Relaxed crystal structures

Pt2NiGe (I4/mmm), relaxed in r2SCAN:
{"group": "I4/mmm", "cell": {"a": 3.932, "c": 7.161}, "sites": [["Pt", "4d", 0, 0.5, 0.25], ["Ni", "2b", 0, 0, 0.5], ["Ge", "2a", 0, 0, 0]]}

Pt2NiGe (Immm), no spin, relaxed in r2SCAN:
{"group": "Immm", "cell": {"a": 3.785, "b": 4.078, "c": 7.208}, "sites": [["Pt", "4j", 0.5, 0, 0.2341], ["Ni", "2c", 0.5, 0.5, 0], ["Ge", "2a", 0, 0, 0]]}

Pt7InGe2 (I4/mmm), relaxed in r2SCAN:
{"group": "I4/mmm", "cell": {"a": 4.041, "c": 20.078}, "sites": [["Pt", "2a", 0, 0, 0], ["Pt", "4d", 0, 0.5, 0.25], ["Pt", "8g", 0, 0.5, 0.1011], ["In", "2b", 0, 0, 0.5], ["Ge", "4e", 0, 0, 0.1739]]}

Pt7ZnGe2 (I4/mmm), relaxed in r2SCAN:
{"group": "I4/mmm", "cell": {"a": 3.992, "c": 19.917}, "sites": [["Pt", "2a", 0, 0, 0], ["Pt", "4d", 0, 0.5, 0.25], ["Pt", "8g", 0, 0.5, 0.0969], ["Zn", "2b", 0, 0, 0.5], ["Ge", "4e", 0, 0, 0.1725]]}

La2Pt3Ge (Pmm2), relaxed in r2SCAN:
{"group": "Pmm2", "cell": {"a": 3.957, "b": 4.375, "c": 7.856}, "sites": [["La", "1a", 0, 0, 0], ["La", "1b", 0, 0.5, 0.477], ["Pt", "1c", 0.5, 0, 0.3286], ["Pt", "1c", 0.5, 0, 0.6704], ["Pt", "1d", 0.5, 0.5, 0.1248], ["Ge", "1d", 0.5, 0.5, 0.8103]]}

La2Pt3Ge (R-3m), relaxed in r2SCAN:
{"group": "R-3m", "cell": {"a": 5.656, "c": 12.965}, "sites": [["La", "6c", 0, 0, 0.3799], ["Pt", "9d", 0.5, 0, 0.5], ["Ge", "3a", 0, 0, 0]]}

LuPt2Ge (Cmcm), relaxed in r2SCAN:
{"group": "Cmcm", "cell": {"a": 3.793, "b": 10.293, "c": 7.151}, "sites": [["Lu", "4c", 0, 0.0449, 0.25], ["Pt", "8f", 0, 0.3657, 0.0504], ["Ge", "4c", 0, 0.7633, 0.25]]}

LuPt2Ge (Pnma), relaxed in r2SCAN:
{"group": "Pnma", "cell": {"a": 7.2, "b": 7.056, "c": 5.557}, "sites": [["Lu", "4c", 0.025, 0.25, 0.1435], ["Pt", "8d", 0.1924, 0.0497, 0.5781], ["Ge", "4c", 0.384, 0.25, 0.8606]]}
